Relaxed structures: I-42d CuInSe2(110) on Pmc21 ScAlN2(110) [wurtzite (10-10)]

2 cells of CuInSe2(110) on 3 of ScAlN2(110), with [1-10] along [1-11]; the film is strained by +4.2% and +1.4% in the plane and −2.4% along its normal. The learned potential PET-MAD placed the film on the substrate, for up to three pairs of terminations. DFT then relaxed up to 6 Å on each side of the interface, with the rest of the substrate held and the rest of the film rigid, and the same atoms of each slab alone.

The strained slab of I-42d CuInSe2(110) alone (22 Cu, 22 In and 44 Se atoms), relaxed in r2SCAN+rVV10:
88
Lattice="4.9339 6.7844 0 -9.8678 6.7844 0 0 0 33.6" pbc="T T F"
Se -3.879 3.443 6.662
Se -6.345 10.227 6.662
Se -9.019 6.653 6.784
Se -1.618 6.653 6.784
In 1.409 2.321 7.456
Cu -3.667 5.625 7.454
Cu 3.734 5.626 7.455
In -1.057 9.105 7.455
Cu -2.949 2.563 8.671
Se -5.234 6.884 8.718
Se 2.166 6.884 8.718
Cu -5.415 9.347 8.671
In -7.66 5.816 8.84
In -0.259 5.815 8.84
Se -0.518 3.218 8.938
Se -2.985 10.002 8.938
Se -4.114 3.259 10.707
Se -6.581 10.043 10.707
Cu 0.949 2.49 10.752
In -3.954 5.897 10.798
In 3.446 5.897 10.798
Cu -1.518 9.274 10.752
Se -8.879 6.838 10.946
Se -1.478 6.838 10.946
Se -0.252 3.441 12.684
Se -2.719 10.226 12.684
In -2.73 2.479 12.814
Cu -7.659 5.88 12.811
Cu -0.258 5.88 12.811
In -5.197 9.264 12.814
Se -5.318 6.626 12.924
Se 2.083 6.626 12.924
Se -9.02 6.628 14.688
Se -1.619 6.628 14.688
In 0.972 2.48 14.799
Cu -3.96 5.878 14.807
Cu 3.441 5.878 14.807
In -1.495 9.265 14.799
Se -3.951 3.44 14.928
Se -6.418 10.225 14.928
Se -5.185 6.834 16.68
Se 2.215 6.834 16.68
Cu -2.725 2.488 16.806
In -7.663 5.871 16.81
In -0.263 5.872 16.81
Cu -5.192 9.272 16.806
Se -0.384 3.234 16.92
Se -2.851 10.019 16.92
Se -4.086 3.235 18.684
Se -6.553 10.02 18.684
Cu 0.974 2.486 18.802
In -3.962 5.873 18.794
In 3.438 5.873 18.794
Cu -1.493 9.27 18.802
Se -8.885 6.832 18.923
Se -1.484 6.832 18.923
Se -0.252 3.441 20.675
Se -2.719 10.226 20.675
In -2.73 2.479 20.805
Cu -7.659 5.88 20.802
Cu -0.258 5.88 20.802
In -5.197 9.264 20.805
Se -5.318 6.626 20.915
Se 2.083 6.626 20.915
Se -9.024 6.627 22.663
Se -1.623 6.627 22.663
In 0.936 2.467 22.801
In -1.531 9.252 22.801
Se -3.99 3.445 22.9
Cu -3.965 5.895 22.851
Cu 3.436 5.895 22.851
Se -6.457 10.229 22.9
Se -5.214 6.955 24.659
Se 2.187 6.955 24.659
In -7.607 5.892 24.776
In -0.206 5.893 24.776
Cu -2.898 2.668 24.941
Se -0.463 3.273 24.88
Cu -5.365 9.453 24.941
Se -2.93 10.057 24.88
Cu 1.289 2.292 26.142
In -3.646 5.472 26.098
In 3.755 5.472 26.098
Cu -1.178 9.076 26.142
Se -8.92 6.788 26.828
Se -1.519 6.788 26.828
Se -4.087 3.146 26.956
Se -6.554 9.93 26.956
